Relaxed crystal structures

Bi24B2O39 (P1), relaxed in r2SCANh:
{"group": "P1", "cell": {"a": 8.625, "b": 8.902, "c": 14.409, "alpha": 90.16, "beta": 91.24, "gamma": 109.08}, "sites": [["Bi", "1a", 0, 0, 0], ["Bi", "1a", -0.0064, 0.2797, 0.5335], ["Bi", "1a", 0.0527, 0.9528, 0.3733], ["Bi", "1a", 0.1073, 0.2466, 0.7719], ["Bi", "1a", 0.1883, 0.4764, 0.0424], ["Bi", "1a", 0.2433, 0.846, 0.178], ["Bi", "1a", 0.3058, 0.391, 0.268], ["Bi", "1a", 0.2707, 0.0402, 0.6038], ["Bi", "1a", 0.3439, 0.6633, 0.6948], ["Bi", "1a", 0.3446, -0.0024, 0.8552], ["Bi", "1a", 0.4981, 0.2168, 0.0656], ["Bi", "1a", 0.517, 0.4572, 0.865], ["Bi", "1a", 0.5472, 0.1578, 0.3444], ["Bi", "1a", 0.5189, 0.4462, 0.5228], ["Bi", "1a", 0.5567, 0.814, 0.0095], ["Bi", "1a", 0.6304, 0.7889, 0.2619], ["Bi", "1a", 0.5965, 0.9026, 0.5257], ["Bi", "1a", 0.7113, 0.2749, 0.7139], ["Bi", "1a", 0.767, 0.8697, 0.7805], ["Bi", "1a", 0.8288, 0.581, 0.1107], ["Bi", "1a", 0.8934, 0.1919, 0.1997], ["Bi", "1a", 0.9274, 0.5434, 0.3604], ["Bi", "1a", 0.9237, 0.6997, 0.5816], ["Bi", "1a", 0.9897, 0.5912, 0.8502], ["B", "1a", 0.2403, 0.7248, 0.4499], ["B", "1a", 0.783, 0.2184, 0.9237], ["O", "1a", 0.0315, 0.7431, 0.0549], ["O", "1a", 0.0378, 0.0687, 0.4955], ["O", "1a", 0.0635, 0.2875, 0.3108], ["O", "1a", 0.094, 0.9632, 0.8749], ["O", "1a", 0.1145, 0.6139, 0.5108], ["O", "1a", 0.178, 0.6842, 0.3511], ["O", "1a", 0.1909, 0.7658, 0.7583], ["O", "1a", 0.1852, 0.3039, 0.6272], ["O", "1a", 0.2459, 0.3117, 0.1258], ["O", "1a", 0.2484, 0.894, 0.4656], ["O", "1a", 0.2707, 0.4617, 0.8195], ["O", "1a", 0.3313, -0.0112, 0.0591], ["O", "1a", 0.3344, 0.1653, 0.2765], ["O", "1a", 0.3388, 0.6707, 0.1299], ["O", "1a", 0.3469, 0.1587, 0.7507], ["O", "1a", 0.3877, 0.2338, 0.9356], ["O", "1a", 0.4029, 0.7083, 0.4658], ["O", "1a", 0.4535, 0.914, 0.6409], ["O", "1a", 0.4978, 0.9502, 0.2347], ["O", "1a", 0.5006, 0.5564, 0.9934], ["O", "1a", 0.474, 0.1991, 0.5453], ["O", "1a", 0.5225, 0.7412, 0.8059], ["O", "1a", 0.5511, 0.4065, 0.3844], ["O", "1a", 0.6767, 0.1295, 0.0002], ["O", "1a", 0.6792, 0.7494, 0.605], ["O", "1a", 0.7188, 0.2877, 0.2464], ["O", "1a", 0.7153, 0.1286, 0.8318], ["O", "1a", 0.7163, 0.8194, 0.1232], ["O", "1a", 0.8092, -0.007, 0.3121], ["O", "1a", 0.7821, 0.8464, 0.9331], ["O", "1a", 0.7753, 0.3819, 0.9158], ["O", "1a", 0.7686, 0.4672, 0.5594], ["O", "1a", 0.8109, 0.6445, 0.7738], ["O", "1a", 0.8196, 0.1442, 0.631], ["O", "1a", 0.8761, 0.6765, 0.2475], ["O", "1a", 0.8783, 0.7412, 0.4353], ["O", "1a", 0.9537, 0.2172, 0.9386], ["O", "1a", 0.9938, 0.445, 0.1414], ["O", "1a", 0.9645, 0.4183, 0.7414]]}

LaSiBO5 (P31), relaxed in r2SCANh:
{"group": "P3_1", "cell": {"a": 6.878, "c": 6.723}, "sites": [["La", "3a", -0.0009, 0.4095, 0], ["Si", "3a", -0.0019, 0.4132, 0.5017], ["B", "3a", 0.1011, 0.1134, 0.312], ["O", "3a", -0.0518, 0.9477, 0.4512], ["O", "3a", 0.1348, 0.6063, 0.6611], ["O", "3a", 0.1531, 0.3463, 0.361], ["O", "3a", 0.332, 0.1411, 0.3137], ["O", "3a", 0.5461, 0.3992, 0.6718]]}

KMgBO3 (P213), relaxed in r2SCANh:
{"group": "P2_13", "cell": {"a": 6.8}, "sites": [["K", "4a", 0.1154, 0.1154, 0.1154], ["Mg", "4a", 0.3938, 0.3938, 0.3938], ["B", "4a", 0.8447, 0.8447, 0.8447], ["O", "12b", 0.0046, 0.335, 0.7887]]}

Ca5(BO3)3F (Cm), relaxed in r2SCANh:
{"group": "Cm", "cell": {"a": 8.111, "b": 16.02, "c": 3.529, "beta": 100.77}, "sites": [["Ca", "2a", 0, 0, 0], ["Ca", "4b", 0.112, 0.3823, 0.2928], ["Ca", "4b", 0.2351, 0.1782, 0.6357], ["B", "2a", 0.3543, 0, 0.6753], ["B", "4b", 0.4191, 0.304, 0.049], ["O", "2a", 0.1825, 0, 0.587], ["O", "4b", 0.0566, 0.1453, 0.0601], ["O", "4b", 0.264, 0.3271, 0.8471], ["O", "4b", 0.4318, 0.2282, 0.2354], ["O", "4b", 0.4413, 0.0741, 0.7207], ["F", "2a", 0.795, 0, 0.3922]]}

NdAl3(BO3)4 (R32), relaxed in r2SCANh:
{"group": "R32", "cell": {"a": 9.318, "c": 7.294}, "sites": [["Nd", "3a", 0, 0, 0], ["Al", "9d", 0.4436, 0, 0], ["B", "3b", 0, 0, 0.5], ["B", "9e", 0.559, 0, 0.5], ["O", "9e", 0.1487, 0, 0.5], ["O", "9e", 0.4103, 0, 0.5], ["O", "18f", 0.0341, 0.8133, 0.1926]]}

YAl3(BO3)4 (R32), relaxed in r2SCANh:
{"group": "R32", "cell": {"a": 9.264, "c": 7.209}, "sites": [["Y", "3a", 0, 0, 0], ["Al", "9d", 0.444, 0, 0], ["B", "3b", 0, 0, 0.5], ["B", "9e", 0.5571, 0, 0.5], ["O", "9e", 0.1488, 0, 0.5], ["O", "9e", 0.4088, 0, 0.5], ["O", "18f", 0.0333, 0.816, 0.188]]}

Ca2SiB2O7 (P-421m), relaxed in r2SCANh:
{"group": "P-42_1m", "cell": {"a": 7.087, "c": 4.799}, "sites": [["Ca", "4e", 0.1604, 0.6604, 0.4894], ["Si", "2a", 0, 0, 0], ["B", "4e", 0.367, 0.867, 0.0383], ["O", "2c", 0, 0.5, 0.8416], ["O", "4e", 0.3558, 0.8558, 0.7516], ["O", "8f", 0.0788, 0.1764, 0.8135]]}

BaAl(BO3)F2 (P-62c), relaxed in r2SCANh:
{"group": "P-62c", "cell": {"a": 4.875, "c": 9.354}, "sites": [["Ba", "2a", 0, 0, 0], ["Al", "2c", "1/3", "2/3", 0.25], ["B", "2d", "2/3", "1/3", 0.25], ["O", "6h", 0.383, 0.0555, 0.25], ["F", "4f", "1/3", "2/3", 0.054]]}

NaCaBe2(BO3)2F (Cc), relaxed in r2SCANh:
{"group": "Cc", "cell": {"a": 4.616, "b": 7.991, "c": 14.127, "beta": 89.69}, "sites": [["Na", "4a", 0, 0.0051, 0], ["Ca", "4a", 0.0122, 0.0101, 0.251], ["Be", "4a", 0.0076, 0.3192, 0.1133], ["Be", "4a", 0.0354, 0.3396, 0.8894], ["B", "4a", 0.0264, 0.3191, 0.3626], ["B", "4a", 0.4898, 0.1532, 0.1398], ["O", "4a", 0.1461, 0.4752, 0.3672], ["O", "4a", 0.1955, 0.1801, 0.3772], ["O", "4a", 0.2407, 0.2033, 0.8388], ["O", "4a", 0.2811, 0.3298, 0.6271], ["O", "4a", 0.3103, 0.2831, 0.1663], ["O", "4a", 0.367, -0.0028, 0.1312], ["F", "4a", 0.1085, 0.3079, 0.0017]]}

K3B6O10Cl (R3m), relaxed in r2SCANh:
{"group": "R3m", "cell": {"a": 10.052, "c": 8.852}, "sites": [["K", "9b", 0.1538, 0.8462, 0], ["B", "9b", 0.1506, 0.8494, 0.5536], ["B", "9b", 0.246, 0.754, 0.3352], ["O", "3a", 0, 0, 0.6603], ["O", "9b", 0.2227, 0.7773, 0.4921], ["O", "18c", 0.0995, 0.4321, 0.2569], ["Cl", "3a", 0, 0, 0.2093]]}

CsBe2(BO3)F2 (R32), relaxed in r2SCANh:
{"group": "R32", "cell": {"a": 4.448, "c": 21.363}, "sites": [["Cs", "3a", 0, 0, 0], ["Be", "6c", 0, 0, 0.1925], ["B", "3b", 0, 0, 0.5], ["O", "9e", 0.3079, 0, 0.5], ["F", "6c", 0, 0, 0.264]]}
